Relaxed structures from a DFT study of an O vacancy near the interface of Al2O3 on cation-terminated In0.5Ga0.5As(001)

They can include metastable forms and reference structures, such as a clean host or a free molecule. Learned potentials proposed many of the starting structures, and made any amorphous part.

A periodic cell (Al58As48Ga28H2In28O97, charge +2), relaxed in HSE06:
261
Lattice="11.849 0 0 0 11.7451 0 0.4268 0.5867 31.418" pbc="T T T"
In 0.516 0.062 0.052
O 7.904 10.549 0.073
Ga 2.601 3.269 0.193
In 11.481 6.547 0.236
In 5.905 6.167 0.429
In 6.152 11.716 0.395
Ga 9.494 2.721 0.484
Ga 9.023 9.256 0.802
Ga 2.941 9.134 0.856
As 7.612 1.727 1.683
As 4.202 4.678 1.685
As 10.318 4.686 1.694
As 1.676 1.651 1.82
As 1.537 7.458 1.842
As 7.556 7.564 1.872
As 10.563 10.764 1.876
As 4.456 10.609 2.005
In 5.947 3.283 3.139
In 0.097 3.179 3.218
Ga 9.04 0.3 3.289
Ga 8.877 6.03 3.3
Ga 3.01 6.096 3.322
In 0.087 9.111 3.332
Ga 3.024 0.337 3.39
In 6.003 9.024 3.411
As 4.47 1.786 4.726
As 10.32 1.806 4.745
As 1.653 4.628 4.739
As 7.524 4.616 4.745
As 10.306 7.562 4.679
As 7.645 10.559 4.72
As 4.333 7.594 4.778
As 1.698 10.542 4.792
In 6.035 0.271 6.202
In 11.913 0.285 6.203
Ga 3.057 3.199 6.21
Ga 8.942 3.2 6.235
In 5.972 6.138 6.224
In 11.913 6.134 6.192
Ga 8.976 9.053 6.182
Ga 3.026 9.085 6.27
As 7.592 7.616 7.648
As 10.333 10.525 7.641
As 1.682 1.738 7.656
As 7.602 1.728 7.691
As 4.401 4.657 7.676
As 10.326 4.669 7.658
As 1.652 7.597 7.673
As 4.431 10.552 7.665
Ga 8.979 0.241 9.132
Ga 3.051 0.269 9.123
In 11.927 3.198 9.136
Ga 3.036 6.131 9.124
Ga 8.974 6.149 9.112
In 6.004 9.077 9.147
In 11.905 9.066 9.141
In 6.007 3.206 9.155
As 4.413 1.728 10.591
As 10.352 1.704 10.592
As 1.658 4.696 10.584
As 7.623 4.693 10.576
As 4.424 7.566 10.583
As 10.334 7.58 10.606
As 1.665 10.544 10.559
As 7.61 10.532 10.597
Ga 3.033 3.221 12.013
Ga 8.994 3.219 12.024
Ga 3.015 9.041 11.983
In 11.941 0.235 12.083
In 6.052 0.298 12.06
In 11.942 6.141 12.109
In 6.062 6.151 12.084
Ga 8.953 9.036 12.059
As 4.41 10.494 13.377
As 1.666 1.785 13.481
As 7.635 1.808 13.506
As 4.444 4.65 13.471
As 10.362 4.633 13.55
As 10.314 10.489 13.507
As 7.637 7.594 13.605
As 1.666 7.659 13.552
Ga 3.076 11.989 14.772
Ga 9.003 0.298 14.913
Ga 3.113 6.157 14.886
In 5.983 9.146 14.943
In 5.98 3.198 15.012
In 11.91 3.156 15.067
Ga 9.009 6.055 15.06
In 11.812 9.015 15.068
As 1.6 10.701 16.245
As 4.543 1.443 16.328
As 1.862 4.613 16.328
As 7.487 10.762 16.336
As 4.467 7.593 16.414
As 10.386 1.571 16.525
As 7.639 4.551 16.531
As 10.39 7.43 16.657
Ga 2.841 9.053 17.504
Ga 8.794 9.12 17.543
Ga 3.119 2.88 17.609
In 6.419 6.476 17.767
Ga 8.88 2.827 18.008
In 0.579 6.086 17.999
In 0.461 0.487 18.065
O 1.489 7.931 18.184
In 6.102 0.39 18.298
O 7.386 8.183 18.391
O 1.619 2.191 18.549
O 4.359 3.366 18.929
O 7.874 1.497 18.954
H 9.635 3.74 19.016
O 2.747 9.984 19.136
O 8.74 10.186 19.177
O 3.419 6.079 19.528
O 4.332 0.719 19.598
O 5.702 10.272 19.649
O 0.742 4.771 19.673
Al 1.205 8.735 19.709
Al 7.197 9.335 19.735
Al 4.609 4.878 19.766
O 6.093 5.877 19.764
O 11.42 9.414 19.829
Al 1.173 3.083 20
O 11.624 11.858 19.981
Al 3.998 10.791 20.118
Al 10.181 10.739 20.151
Al 4.397 2.286 20.543
O 11.999 7.223 20.586
Al 8.05 1.53 20.77
O 11.501 2.62 20.751
O 6.31 2.241 20.903
O 2.607 3.002 21.041
Al 3.189 6.872 21.015
O 2.375 8.38 21.011
O 9.622 0.586 21.22
Al 0.557 5.661 21.167
O 7.232 8.274 21.185
Al 6.245 6.762 21.32
O 4.789 4.063 21.352
Al 11.011 8.513 21.392
O 8.595 3.168 21.487
O 9.617 9.746 21.542
Al 11.432 0.998 21.632
O 3.24 10.686 21.827
Al 10.334 3.397 21.869
Al 6.731 3.729 21.888
O 7.369 11.972 21.931
O 2.192 5.707 21.978
O 4.628 6.978 22.014
O 11.039 5.021 22.111
O 4.335 1.302 22.152
O 6.98 5.477 22.29
O 1.256 0.941 22.381
Al 3.115 4.122 22.395
O 9.913 7.507 22.431
Al 8.487 8.653 22.498
O 0.368 9.264 22.5
Al 2.203 9.328 22.5
Al 6.017 1.16 22.591
Al 2.919 0.445 22.757
Al 8.958 11.535 22.857
O 11.041 2.353 23.145
O 6.536 2.758 23.366
Al 10.375 6.118 23.367
O 10.804 11.616 23.352
O 1.646 3.773 23.567
O 4.186 4.784 23.677
O 2.905 8.129 23.654
O 8.501 10.012 23.729
Al 1.106 2.094 23.769
Al 3.834 6.588 23.789
O 7.619 7.709 23.801
Al 7.384 6.002 23.937
Al 11.844 10.315 23.886
O 8.74 1.258 24.025
O 9.06 5.189 24.035
O 1.815 10.349 24.149
O 2.841 1.314 24.32
O 6.127 0.519 24.38
O 11.8 6.389 24.389
Al 10.387 1.484 24.719
Al 7.236 1.866 24.696
Al 1.217 5.117 24.681
O 5.272 6.78 24.793
O 6.904 4.804 25.127
Al 8.189 8.913 25.103
Al 2.423 8.982 25.124
O 12.152 1.454 25.193
Al 5.114 4.727 25.193
O 11.054 9.495 25.235
O 2.648 5.935 25.255
Al 8.722 4.143 25.429
O 6.369 9.501 25.422
O 9.48 7.519 25.519
O 10.273 3.235 25.661
Al 11.444 7.736 25.687
Al 3.757 1.446 25.827
Al 6.101 11.196 25.796
O 4.711 3.019 25.899
Al 5.399 8.127 25.943
O 7.777 2.672 26.192
O 1.03 4.283 26.246
O 1.274 8.276 26.232
O 3.744 8.751 26.249
O 9.812 12.138 26.21
O 4.627 11.79 26.53
O 8.627 9.633 26.712
Al 10.33 10.41 26.69
Al 0.79 0.978 26.779
O 4.555 5.321 26.902
Al 11.437 3.563 26.993
O 8.817 4.962 27.019
Al 2.62 5.077 26.967
O 11.165 6.533 27.02
Al 9.406 6.599 27.01
O 12.133 11.113 27.045
O 2.443 1.422 27.067
O 6.585 7.416 27.127
O 7.008 12.032 27.123
Al 8.588 1.081 27.342
Al 2.611 8.034 27.586
Al 4.821 3.615 27.653
O 11.601 1.988 27.836
Al 7.842 3.727 27.816
O 1.931 6.39 27.983
Al 7.67 8.752 28.027
O 3.089 3.746 28.133
Al 5.628 6.253 28.138
O 10.864 9.373 28.213
O 6.337 4.486 28.326
Al 5.449 12.074 28.3
O 4.934 2.059 28.421
Al 12.114 6.119 28.411
O 8.889 7.365 28.445
O 4.188 7.495 28.382
O 6.115 9.662 28.438
O 8.867 2.512 28.477
O 11.747 4.399 28.61
Al 0.41 10.336 28.593
Al 3.112 1.875 28.696
O 2 9.466 28.696
O 9.319 11.904 28.783
O 3.764 11.845 29.113
Al 10.647 1.274 29.188
Al 10.019 8.374 29.446
Al 5.201 8.523 29.371
O 8.466 9.399 29.521
O 11.438 7.074 29.669
Al 3.067 10.428 29.749
Al 8.097 11.061 29.739
O 11.826 11.688 29.707
O 6.131 7.043 29.824
O 6.576 11.994 29.764
O 1.793 2.073 29.89
Al 0.688 3.46 29.912
O 10.996 2.518 30.572
O 4.219 9.322 30.574
H 4.169 3.361 30.671
O 1.446 4.599 30.997
O 10.463 8.71 31.179
O 2.2 10.752 31.239

A periodic cell (Al58As48Ga28H2In28O97, charge +1, net moment 1 μB), relaxed in HSE06:
261
Lattice="11.849 0 0 0 11.7451 0 0.4268 0.5867 31.418" pbc="T T T"
In 0.495 0.123 0.104
O 7.877 10.613 0.099
Ga 2.644 3.337 0.221
In 11.391 6.627 0.294
In 6.097 0.013 0.433
Ga 5.831 6.287 0.406
Ga 8.94 9.286 0.827
Ga 2.907 9.198 0.909
As 4.256 4.854 1.61
As 7.513 1.782 1.696
As 10.207 4.764 1.665
As 1.657 1.739 1.846
As 7.406 7.567 1.8
As 1.49 7.524 1.853
As 10.51 10.801 1.874
As 4.405 10.671 2.047
In 5.895 3.344 3.092
In 11.85 3.274 3.139
Ga 8.979 0.388 3.238
Ga 8.821 6.098 3.243
Ga 2.982 6.166 3.298
In 11.889 9.169 3.343
Ga 2.979 0.411 3.414
In 5.955 9.066 3.405
As 4.427 1.876 4.727
As 10.276 1.873 4.712
As 1.609 4.677 4.693
As 7.478 4.677 4.715
As 10.235 7.626 4.667
As 7.613 10.611 4.694
As 4.291 7.646 4.787
As 1.653 10.602 4.803
In 11.871 6.188 6.146
In 5.998 0.331 6.165
In 11.858 0.358 6.18
Ga 3 3.266 6.195
Ga 8.896 3.263 6.199
In 5.939 6.182 6.207
Ga 8.931 9.115 6.173
Ga 2.985 9.14 6.268
As 1.638 1.792 7.648
As 10.29 4.722 7.636
As 7.553 7.665 7.641
As 10.295 10.586 7.631
As 7.568 1.78 7.671
As 4.36 4.711 7.668
As 1.606 7.643 7.659
As 4.401 10.612 7.653
Ga 3.013 0.32 9.108
Ga 8.943 0.297 9.117
In 5.971 3.254 9.134
In 11.887 3.253 9.12
Ga 2.997 6.181 9.11
Ga 8.938 6.195 9.097
In 5.968 9.127 9.132
In 11.871 9.124 9.123
As 4.383 1.774 10.581
As 10.321 1.752 10.585
As 1.628 4.738 10.575
As 7.587 4.735 10.572
As 4.391 7.612 10.575
As 10.31 7.623 10.588
As 1.632 10.593 10.56
As 7.585 10.574 10.585
In 6.024 0.339 12.039
Ga 3.005 3.263 12.003
Ga 8.967 3.262 12.018
Ga 2.982 9.077 11.977
Ga 8.935 9.075 12.041
In 11.912 0.292 12.084
In 6.017 6.188 12.084
In 11.913 6.184 12.095
As 4.385 10.533 13.361
As 1.639 1.845 13.49
As 7.612 1.838 13.495
As 4.399 4.684 13.485
As 10.347 4.67 13.546
As 10.301 10.515 13.503
As 7.632 7.618 13.585
As 1.649 7.676 13.554
Ga 3.064 0.296 14.753
Ga 8.982 0.323 14.895
Ga 3.045 6.15 14.93
In 5.975 9.172 14.897
In 5.957 3.226 14.999
In 11.924 3.252 15.098
Ga 9.008 6.088 15.063
In 11.799 9.028 15.063
As 1.606 10.717 16.216
As 4.518 1.486 16.322
As 7.468 10.772 16.313
As 4.5 7.584 16.37
As 10.375 1.617 16.486
As 7.635 4.561 16.518
As 1.775 4.721 16.482
As 10.396 7.448 16.668
Ga 2.904 9.066 17.41
Ga 8.772 9.108 17.49
Ga 3.092 2.92 17.619
In 6.413 6.461 17.779
In 0.428 0.516 17.994
Ga 8.878 2.841 17.996
O 1.55 8.001 18.165
In 6.112 0.4 18.261
In 0.511 6.197 18.287
O 7.388 8.165 18.376
O 1.65 2.126 18.573
O 7.882 1.491 18.913
O 4.366 3.329 18.938
H 9.634 3.74 19.017
O 2.852 10.013 19.096
O 8.792 10.139 19.124
O 3.423 6.019 19.52
O 4.386 0.692 19.587
Al 1.403 8.973 19.606
O 0.781 4.623 19.747
Al 7.252 9.291 19.747
O 5.766 10.243 19.68
Al 4.625 4.83 19.782
O 6.106 5.831 19.771
O 11.556 9.332 19.854
O 11.694 11.754 19.916
Al 1.21 2.958 20.059
Al 10.242 10.624 20.113
Al 4.089 10.78 20.139
O 11.857 6.96 20.468
Al 4.433 2.241 20.554
Al 8.082 1.46 20.728
O 11.533 2.485 20.81
O 6.338 2.187 20.884
Al 3.167 6.812 20.999
O 2.336 8.318 20.963
O 9.642 0.476 21.103
O 2.659 2.926 21.082
Al 0.54 5.511 21.226
O 7.255 8.195 21.18
Al 6.259 6.699 21.337
Al 11.071 8.337 21.335
O 4.822 4.011 21.365
O 9.651 9.544 21.423
O 8.637 3.078 21.484
Al 11.488 0.818 21.595
O 3.252 10.615 21.807
Al 10.365 3.269 21.921
Al 6.775 3.663 21.885
O 7.418 11.909 21.897
O 2.194 5.657 21.994
O 4.623 6.924 21.992
O 4.379 1.195 22.148
O 11.045 4.892 22.206
O 7.004 5.415 22.317
O 1.309 0.906 22.363
Al 3.141 4.072 22.423
O 9.953 7.377 22.455
Al 8.548 8.534 22.473
O 0.405 9.027 22.524
Al 2.223 9.242 22.485
Al 6.06 1.073 22.572
Al 9.05 11.451 22.772
Al 2.946 12.121 22.781
O 10.934 11.422 23.019
O 11.07 2.317 23.245
O 6.604 2.667 23.336
Al 10.37 6.01 23.446
O 1.672 3.728 23.59
O 2.948 8.084 23.648
O 4.219 4.751 23.686
O 8.589 9.933 23.656
Al 1.093 2.046 23.753
Al 3.867 6.548 23.781
O 7.648 7.65 23.811
Al 11.865 10.194 23.809
O 8.91 1.116 23.936
Al 7.394 5.938 23.983
O 1.835 10.287 24.096
O 9.046 5.128 24.174
O 2.869 1.275 24.329
O 11.81 6.334 24.441
O 6.243 12.169 24.351
Al 7.406 1.733 24.566
Al 1.247 5.08 24.704
O 5.295 6.764 24.792
Al 10.38 1.626 24.87
Al 2.445 8.936 25.116
Al 8.221 8.902 25.07
O 12.157 1.405 25.194
Al 5.097 4.723 25.243
O 6.875 4.78 25.207
O 11.065 9.506 25.218
O 2.682 5.907 25.258
O 6.397 9.489 25.417
O 9.505 7.528 25.543
Al 8.623 4.103 25.621
Al 11.45 7.729 25.704
Al 3.779 1.469 25.84
O 10.296 3.304 25.789
Al 6.153 11.195 25.83
Al 5.426 8.116 25.934
O 7.897 2.501 26.024
O 4.67 3.064 25.956
O 1.284 8.278 26.237
O 1.082 4.271 26.282
O 3.761 8.704 26.259
O 9.814 12.203 26.268
O 4.666 11.819 26.513
O 8.633 9.662 26.667
Al 10.333 10.455 26.662
Al 0.836 0.971 26.772
Al 2.638 5.078 27.001
O 4.56 5.362 26.951
O 12.161 11.111 27.026
O 2.473 1.442 27.076
Al 11.504 3.589 27.065
O 11.165 6.543 27.068
Al 9.41 6.654 27.055
O 8.731 5.043 27.158
O 6.543 7.453 27.2
O 7.034 12.004 27.194
Al 8.529 1.252 27.353
Al 2.635 8.046 27.621
Al 4.838 3.657 27.723
O 11.657 1.984 27.83
O 1.943 6.408 27.993
Al 7.652 8.854 28.019
O 3.103 3.77 28.188
Al 5.547 6.34 28.222
O 10.861 9.392 28.173
Al 5.476 12.09 28.321
O 4.96 2.085 28.444
Al 7.903 4.166 28.429
O 6.076 9.709 28.448
O 8.604 2.649 28.528
Al 12.129 6.155 28.468
O 8.858 7.439 28.474
O 4.177 7.539 28.504
Al 0.45 10.291 28.547
O 6.24 4.655 28.558
Al 3.14 1.886 28.715
O 11.772 4.426 28.661
O 2.037 9.469 28.707
O 9.349 12.091 28.834
O 3.776 11.861 29.102
Al 10.847 1.176 29.211
Al 10.001 8.457 29.446
Al 5.199 8.613 29.46
O 8.488 9.547 29.457
O 11.45 7.157 29.689
O 11.936 11.597 29.703
Al 3.047 10.486 29.79
Al 8.133 11.204 29.758
O 6.564 12.041 29.802
O 1.829 2.062 29.905
Al 0.719 3.445 29.956
O 6.114 7.163 30.017
O 11.089 2.442 30.499
O 4.205 9.41 30.634
H 4.204 3.347 30.731
O 1.483 4.613 31
O 10.394 8.772 31.182
In 9.428 3.654 31.298
O 2.193 10.823 31.279

A periodic cell (Al58As48Ga28H2In28O97), relaxed in HSE06:
261
Lattice="11.849 0 0 0 11.7451 0 0.4268 0.5867 31.418" pbc="T T T"
In 0.461 0.143 0.085
O 7.891 10.628 0.101
Ga 2.635 3.327 0.216
In 11.368 6.614 0.32
In 6.15 0.088 0.44
Ga 5.85 6.274 0.406
Ga 8.944 9.297 0.83
Ga 2.907 9.226 0.908
As 4.265 4.847 1.615
As 7.595 1.868 1.656
As 10.173 4.747 1.669
As 1.643 1.741 1.848
As 1.497 7.538 1.848
As 7.413 7.573 1.806
As 10.509 10.815 1.885
As 4.424 10.704 2.021
In 5.924 3.319 3.071
In 11.838 3.304 3.116
Ga 8.96 0.433 3.208
Ga 8.845 6.104 3.243
Ga 2.991 6.177 3.287
In 0.045 9.179 3.337
Ga 2.988 0.419 3.401
In 5.955 9.09 3.387
As 4.429 1.889 4.723
As 10.282 1.887 4.708
As 1.614 4.684 4.685
As 7.479 4.687 4.712
As 10.239 7.644 4.676
As 7.621 10.628 4.683
As 4.3 7.663 4.781
As 1.66 10.612 4.801
In 6.001 0.339 6.149
In 11.878 6.196 6.134
In 11.86 0.372 6.165
Ga 3.003 3.279 6.185
Ga 8.9 3.276 6.187
In 5.945 6.193 6.194
Ga 8.931 9.134 6.166
Ga 2.99 9.15 6.26
As 1.641 1.801 7.645
As 10.295 4.733 7.634
As 7.557 7.675 7.64
As 10.299 10.601 7.631
As 7.57 1.788 7.665
As 4.365 4.724 7.665
As 1.61 7.651 7.658
As 4.405 10.623 7.652
Ga 3.015 0.329 9.102
Ga 8.945 0.309 9.11
In 5.975 3.262 9.123
In 11.888 3.261 9.111
Ga 3 6.189 9.105
Ga 8.941 6.204 9.09
In 5.971 9.135 9.125
In 11.873 9.133 9.113
As 4.386 1.784 10.579
As 10.323 1.763 10.586
As 1.63 4.744 10.575
As 7.589 4.742 10.571
As 4.393 7.621 10.575
As 10.313 7.633 10.588
As 1.634 10.6 10.559
As 7.587 10.581 10.585
In 6.025 0.345 12.034
Ga 3.006 3.269 12.001
Ga 8.968 3.269 12.017
Ga 2.982 9.084 11.975
Ga 8.936 9.082 12.038
In 11.912 0.298 12.08
In 6.017 6.193 12.079
In 11.913 6.19 12.091
As 4.386 10.539 13.362
As 1.641 1.849 13.491
As 7.612 1.843 13.497
As 4.399 4.691 13.487
As 10.348 4.677 13.548
As 10.301 10.521 13.505
As 7.632 7.622 13.585
As 1.649 7.681 13.556
Ga 3.064 0.3 14.755
Ga 8.981 0.326 14.897
Ga 3.043 6.153 14.933
In 5.974 9.174 14.897
In 5.956 3.23 14.999
In 11.926 3.256 15.096
Ga 9.007 6.094 15.065
In 11.798 9.031 15.063
As 1.606 10.72 16.218
As 4.518 1.49 16.324
As 7.467 10.772 16.316
As 4.5 7.587 16.374
As 10.378 1.621 16.485
As 7.633 4.564 16.52
As 1.772 4.726 16.489
As 10.396 7.451 16.672
Ga 2.9 9.066 17.414
Ga 8.768 9.108 17.495
Ga 3.088 2.921 17.621
In 6.409 6.46 17.789
In 0.426 0.516 17.999
Ga 8.88 2.842 17.995
O 1.547 8.002 18.17
In 6.111 0.398 18.267
In 0.508 6.196 18.304
O 7.385 8.165 18.382
O 1.649 2.126 18.576
O 7.889 1.485 18.905
O 4.362 3.328 18.939
H 9.634 3.745 19.014
O 2.851 10.01 19.101
O 8.793 10.134 19.127
O 3.423 6.015 19.525
O 4.378 0.687 19.578
Al 1.405 8.973 19.614
O 5.765 10.24 19.685
O 0.779 4.617 19.754
Al 4.623 4.825 19.789
O 6.105 5.824 19.778
Al 7.254 9.288 19.759
O 11.557 9.323 19.867
O 11.701 11.746 19.916
Al 1.209 2.952 20.066
Al 10.245 10.616 20.121
Al 4.087 10.777 20.145
O 11.848 6.946 20.469
Al 4.431 2.234 20.555
Al 8.083 1.446 20.722
O 11.528 2.478 20.805
O 6.336 2.174 20.865
Al 3.165 6.803 21.008
O 2.333 8.308 20.966
O 9.644 0.461 21.092
O 2.659 2.923 21.085
Al 0.532 5.5 21.238
O 7.253 8.184 21.184
Al 11.068 8.323 21.347
O 4.824 3.999 21.367
Al 6.258 6.687 21.351
O 9.644 9.528 21.424
O 8.636 3.064 21.475
Al 11.489 0.814 21.603
O 3.249 10.603 21.809
Al 10.361 3.258 21.924
Al 6.771 3.648 21.878
O 7.416 11.886 21.874
O 2.188 5.648 21.995
O 4.621 6.914 21.998
O 4.376 1.173 22.135
O 11.037 4.882 22.215
O 7.007 5.397 22.319
O 1.313 0.902 22.361
Al 3.136 4.066 22.435
O 9.954 7.36 22.464
Al 8.545 8.512 22.483
O 0.405 9.005 22.534
Al 2.221 9.23 22.492
Al 6.056 1.045 22.558
Al 9.057 11.42 22.759
Al 2.943 12.109 22.788
O 10.942 11.391 22.992
O 11.073 2.295 23.234
O 6.597 2.639 23.313
Al 10.363 5.995 23.471
O 1.665 3.723 23.596
O 4.219 4.744 23.69
O 2.946 8.077 23.655
O 8.588 9.912 23.656
Al 1.095 2.036 23.76
Al 3.86 6.539 23.803
O 7.646 7.627 23.813
Al 11.865 10.181 23.816
O 8.926 1.09 23.901
Al 7.405 5.911 23.993
O 1.837 10.282 24.093
O 9.044 5.105 24.197
O 2.87 1.279 24.325
O 6.252 12.138 24.324
Al 7.42 1.704 24.524
O 11.81 6.321 24.451
Al 1.245 5.068 24.727
O 5.287 6.761 24.805
Al 10.371 1.624 24.876
Al 2.445 8.933 25.125
Al 8.216 8.885 25.079
O 12.152 1.386 25.189
O 6.868 4.769 25.215
O 11.062 9.496 25.221
Al 5.094 4.72 25.258
O 2.684 5.897 25.265
O 6.392 9.476 25.413
O 9.504 7.511 25.549
Al 8.603 4.084 25.677
Al 11.447 7.721 25.718
Al 3.773 1.476 25.848
O 10.301 3.3 25.784
Al 6.14 11.185 25.82
O 7.906 2.46 25.967
O 4.67 3.063 25.96
Al 5.424 8.107 25.953
O 1.283 8.271 26.238
O 9.808 12.184 26.245
O 1.086 4.26 26.299
O 3.758 8.704 26.267
O 4.652 11.812 26.491
O 8.632 9.653 26.669
Al 10.329 10.452 26.671
Al 0.825 0.973 26.78
Al 2.652 5.067 27.024
O 4.569 5.361 26.959
O 12.161 11.106 27.024
O 2.463 1.45 27.076
Al 11.49 3.591 27.078
O 11.168 6.542 27.08
Al 9.407 6.633 27.069
O 8.737 5.028 27.2
O 6.552 7.451 27.206
O 7.018 11.985 27.181
Al 8.514 1.235 27.323
Al 2.636 8.043 27.634
Al 4.884 3.655 27.739
O 11.642 1.982 27.825
O 1.945 6.404 28.001
Al 7.654 8.849 28.028
O 3.135 3.768 28.199
Al 5.575 6.321 28.235
O 10.858 9.395 28.18
Al 5.479 12.08 28.325
O 4.965 2.07 28.441
O 8.62 2.623 28.428
O 6.071 9.707 28.447
Al 12.13 6.155 28.483
O 8.865 7.447 28.474
O 4.186 7.53 28.503
Al 8.002 4.193 28.618
O 6.273 4.645 28.556
Al 0.438 10.306 28.558
Al 3.142 1.898 28.715
O 11.776 4.428 28.667
O 2.026 9.472 28.711
O 9.339 12.061 28.811
O 3.77 11.858 29.089
Al 10.797 1.212 29.213
Al 10.001 8.457 29.455
Al 5.195 8.611 29.464
O 8.477 9.538 29.474
O 11.454 7.161 29.703
O 11.909 11.621 29.694
Al 3.039 10.492 29.789
Al 8.129 11.2 29.761
O 6.562 12.037 29.81
O 1.832 2.077 29.909
Al 0.688 3.44 29.98
O 6.119 7.169 30.023
O 11.066 2.461 30.495
O 4.193 9.411 30.631
H 4.21 3.349 30.739
O 1.476 4.614 31.008
In 9.279 3.909 31.083
O 10.396 8.78 31.189
O 2.185 10.845 31.276
